Relaxed structures: P-6m2 WC(10-10) on P4/mbm Ta3B2(100)

5 cells of WC(10-10) on 2 of Ta3B2(100), with [1-21-6] along [010]; the film is strained by +1.7% and −3.3% in the plane and +0.5% along its normal. The learned potential PET-MAD placed the film on the substrate, for up to three pairs of terminations. DFT then relaxed up to 6 Å on each side of the interface, with the rest of the substrate held and the rest of the film rigid, and the same atoms of each slab alone.

The interface (16 B, 25 C, 24 Ta and 25 W atoms), relaxed in r2SCAN+rVV10:
90
Lattice="0 6.1691 0 -6.5604 0 0 0 0 38.4" pbc="T T F"
Ta -3.281 0.153 7.39
Ta -0.001 0.153 7.39
B -3.283 2.331 8.233
B -0.002 2.331 8.233
Ta -4.923 4.154 8.438
Ta -1.642 4.154 8.438
Ta -4.921 1.045 9.36
Ta -1.641 1.045 9.36
B -3.281 5.463 9.707
B -0.001 5.463 9.707
Ta -3.28 3.098 10.427
Ta 0 3.098 10.427
B -3.281 0.662 11.116
B -0.001 0.662 11.116
Ta -4.921 5.074 11.519
Ta -1.641 5.074 11.519
Ta -4.921 1.992 12.424
Ta -1.641 1.992 12.424
B -3.28 3.754 12.838
B 0 3.754 12.838
Ta -3.28 0 13.508
Ta 0 0 13.508
B -3.278 2.422 14.175
B 0.001 2.426 14.181
Ta -4.917 4.194 14.629
Ta -1.637 4.196 14.629
Ta -4.919 1.071 15.472
Ta -1.635 1.091 15.48
B -6.553 5.493 15.971
B -3.26 5.506 15.955
Ta -3.288 3.097 16.598
Ta 0 3.117 16.628
B -6.558 0.671 17.162
B -3.259 0.682 17.178
Ta -4.88 5.108 17.754
Ta -1.675 5.22 17.883
Ta -4.962 1.78 18.442
Ta -1.569 1.961 18.509
B -3.295 3.642 18.788
B -6.319 3.618 19.055
C -5.515 4.712 20.032
C -1.579 6.018 20.002
C -0.105 2.283 20.115
C -2.791 3.396 20.2
C -4.188 1.037 20.256
W -6.124 0.407 20.943
W -3.498 5.313 20.886
W -4.799 2.879 21.044
W -0.889 4.136 20.953
W -2.216 1.595 21.073
C -0.242 5.345 22.632
C -2.887 0.378 22.664
C -5.49 1.638 22.654
C -1.534 2.882 22.66
C -4.157 4.124 22.659
W -0.89 1.021 23.501
W -3.524 2.258 23.518
W -6.147 3.495 23.502
W -2.211 4.725 23.499
W -4.833 5.955 23.493
C -4.175 1.022 25.18
C -0.239 2.256 25.18
C -2.863 3.49 25.18
C -5.487 4.724 25.18
C -1.551 5.957 25.18
W -6.146 0.408 26.028
W -2.209 1.641 26.028
W -4.834 2.875 26.028
W -0.897 4.109 26.028
W -3.522 5.343 26.028
C -2.868 0.406 27.706
C -5.492 1.64 27.706
C -1.556 2.874 27.706
C -4.18 4.107 27.706
C -0.243 5.341 27.706
W -0.898 1.025 28.568
W -3.522 2.259 28.568
W -6.146 3.493 28.568
W -2.21 4.727 28.568
W -4.834 5.96 28.568
C -4.182 1.024 30.271
C -0.246 2.258 30.271
C -2.87 3.491 30.271
C -5.494 4.725 30.271
C -1.558 5.959 30.271
W -6.148 0.408 31.015
W -2.212 1.642 31.015
W -4.836 2.876 31.015
W -0.9 4.11 31.015
W -3.524 5.344 31.015

The strained slab of P-6m2 WC(10-10) alone (25 C and 25 W atoms), relaxed in r2SCAN+rVV10:
50
Lattice="0 6.1691 0 -6.5604 0 0 0 0 24" pbc="T T F"
C -4.136 1.044 6.645
C -0.2 2.278 6.645
C -2.824 3.512 6.645
C -5.448 4.746 6.645
C -1.511 5.98 6.645
W -6.104 0.428 7.271
W -2.167 1.661 7.271
W -4.792 2.895 7.271
W -0.855 4.129 7.271
W -3.479 5.363 7.271
C -2.824 0.427 8.984
C -5.448 1.661 8.984
C -1.511 2.895 8.984
C -4.136 4.129 8.984
C -0.199 5.362 8.984
W -0.855 1.044 9.822
W -3.479 2.278 9.822
W -6.104 3.512 9.822
W -2.167 4.746 9.822
W -4.792 5.979 9.822
C -4.135 1.043 11.502
C -0.198 2.277 11.502
C -2.822 3.511 11.502
C -5.447 4.745 11.502
C -1.51 5.979 11.502
W -6.105 0.429 12.351
W -2.169 1.663 12.351
W -4.793 2.897 12.351
W -0.857 4.13 12.351
W -3.481 5.364 12.351
C -2.827 0.427 14.028
C -5.451 1.661 14.028
C -1.515 2.895 14.028
C -4.139 4.129 14.028
C -0.203 5.362 14.028
W -0.857 1.046 14.89
W -3.482 2.28 14.89
W -6.106 3.514 14.89
W -2.169 4.748 14.89
W -4.793 5.982 14.89
C -4.141 1.045 16.593
C -0.205 2.279 16.593
C -2.829 3.513 16.593
C -5.453 4.746 16.593
C -1.517 5.98 16.593
W -6.107 0.429 17.337
W -2.171 1.663 17.337
W -4.795 2.897 17.337
W -0.859 4.131 17.337
W -3.483 5.365 17.337

The interface (16 B, 25 C, 24 Ta and 25 W atoms), relaxed in r2SCAN+rVV10:
90
Lattice="0 6.1691 0 -6.5604 0 0 0 0 38.4" pbc="T T F"
Ta -4.922 0.912 7.44
Ta -1.642 0.912 7.44
B -3.281 5.575 7.914
B -0.001 5.575 7.914
Ta -3.281 3.094 8.229
Ta -0.001 3.094 8.229
B -3.283 0.746 9.109
B -0.002 0.746 9.109
Ta -4.92 5.08 9.506
Ta -1.64 5.08 9.506
Ta -4.92 2.004 10.345
Ta -1.64 2.004 10.345
B -3.281 3.754 10.779
B -0.001 3.754 10.779
Ta -3.28 0.01 11.467
Ta 0 0.01 11.467
B -3.28 2.416 12.111
B 0 2.416 12.111
Ta -4.92 4.179 12.545
Ta -1.64 4.179 12.545
Ta -4.92 1.094 13.441
Ta -1.64 1.094 13.441
B -6.555 5.503 13.907
B -3.281 5.502 13.895
Ta -6.554 3.096 14.517
Ta -3.284 3.1 14.531
B -6.552 0.667 15.212
B -3.282 0.656 15.217
Ta -1.643 5.132 15.634
Ta -4.913 5.122 15.665
Ta -1.644 1.947 16.432
Ta -4.912 1.934 16.502
B -6.549 3.797 16.821
B -3.278 3.765 16.835
Ta -0.038 0.047 17.97
Ta -3.254 0.069 17.953
B -0.069 2.468 17.987
B -3.215 2.348 18.302
Ta -4.908 3.977 18.481
Ta -1.627 4.011 18.455
C -2.811 1.695 19.822
C -4.046 5.403 19.971
C -0.109 0.499 20.052
C -5.383 2.966 20.264
C -1.442 4.182 20.426
W -4.73 1.097 20.845
W -2.103 6.058 20.808
W -0.763 2.327 20.873
W -3.41 3.556 20.911
W -6.059 4.829 20.916
C -1.444 1.108 22.523
C -4.059 2.327 22.563
C -0.123 3.57 22.596
C -2.763 4.81 22.565
C -5.36 6.048 22.551
W -3.402 0.489 23.394
W -6.024 1.718 23.404
W -2.09 2.955 23.409
W -4.714 4.189 23.415
W -0.785 5.431 23.409
C -0.123 0.489 25.084
C -2.747 1.722 25.084
C -5.372 2.956 25.084
C -1.435 4.19 25.084
C -4.059 5.424 25.084
W -4.718 1.108 25.932
W -0.781 2.342 25.932
W -3.406 3.576 25.932
W -6.03 4.809 25.932
W -2.094 6.043 25.932
C -1.44 1.106 27.609
C -4.064 2.34 27.609
C -0.127 3.574 27.609
C -2.752 4.808 27.609
C -5.376 6.042 27.609
W -3.406 0.492 28.472
W -6.03 1.725 28.472
W -2.094 2.959 28.472
W -4.718 4.193 28.472
W -0.782 5.427 28.472
C -0.13 0.49 30.175
C -2.754 1.724 30.175
C -5.378 2.958 30.175
C -1.442 4.192 30.175
C -4.066 5.426 30.175
W -4.72 1.109 30.919
W -0.784 2.342 30.919
W -3.408 3.576 30.919
W -6.032 4.81 30.919
W -2.096 6.044 30.919

The interface (16 B, 25 C, 24 Ta and 25 W atoms), relaxed in r2SCAN+rVV10:
90
Lattice="0 6.1691 0 -6.5604 0 0 0 0 38.4" pbc="T T F"
B -3.283 2.486 7.362
B -0.003 2.486 7.362
Ta -4.923 4.103 7.563
Ta -1.643 4.103 7.563
Ta -4.922 1.071 8.326
Ta -1.642 1.071 8.326
B -3.282 5.458 8.837
B -0.002 5.458 8.837
Ta -3.28 3.09 9.535
Ta 0 3.09 9.535
B -3.282 0.67 10.109
B -0.002 0.67 10.109
Ta -4.921 5.093 10.593
Ta -1.641 5.093 10.593
Ta -4.921 1.975 11.471
Ta -1.641 1.975 11.471
B -3.28 3.758 11.916
B 0 3.758 11.916
Ta -3.28 0 12.568
Ta 0 0 12.568
B -3.28 2.415 13.238
B 0 2.415 13.238
Ta -4.914 4.17 13.657
Ta -1.646 4.167 13.662
Ta -4.913 1.113 14.571
Ta -1.643 1.095 14.575
B -3.261 5.492 14.942
B -0.007 5.496 14.927
Ta -0.015 3.042 15.64
Ta -3.259 3.066 15.723
B -3.264 0.714 16.349
B -0.009 0.692 16.328
Ta -4.926 5.113 16.608
Ta -1.629 5.103 16.676
B -6.504 3.793 17.81
Ta -4.889 2.157 17.932
Ta -1.548 2.137 18.094
B -3.323 3.828 18.122
Ta -6.375 6.016 18.657
Ta -3.393 5.987 18.661
C -3.951 3.865 19.822
C -5.315 1.244 20.029
C -1.413 2.511 20.169
C -0.12 4.992 20.387
C -2.695 0.062 20.515
W -3.379 1.937 20.911
W -5.999 3.131 20.885
W -2.046 4.371 20.999
W -0.768 0.7 21.063
W -4.708 5.597 21.056
C -2.729 3.151 22.647
C -4.037 0.696 22.679
C -0.072 1.929 22.653
C -5.351 4.357 22.673
C -1.416 5.611 22.725
W -6.003 0.062 23.534
W -2.077 1.307 23.527
W -4.69 2.532 23.503
W -0.752 3.759 23.519
W -3.377 4.998 23.528
C -2.722 0.062 25.2
C -5.346 1.296 25.2
C -1.41 2.53 25.2
C -4.034 3.764 25.2
C -0.098 4.998 25.2
W -0.756 0.682 26.048
W -3.38 1.916 26.048
W -6.004 3.149 26.048
W -2.068 4.383 26.048
W -4.692 5.617 26.048
C -4.038 0.68 27.726
C -0.102 1.914 27.726
C -2.726 3.148 27.726
C -5.35 4.382 27.726
C -1.414 5.615 27.726
W -6.005 0.065 28.588
W -2.069 1.299 28.588
W -4.693 2.533 28.588
W -0.757 3.767 28.588
W -3.381 5.001 28.588
C -2.729 0.064 30.291
C -5.353 1.298 30.291
C -1.417 2.532 30.291
C -4.041 3.766 30.291
C -0.104 4.999 30.291
W -0.759 0.682 31.035
W -3.383 1.916 31.035
W -6.007 3.15 31.035
W -2.071 4.384 31.035
W -4.695 5.618 31.035
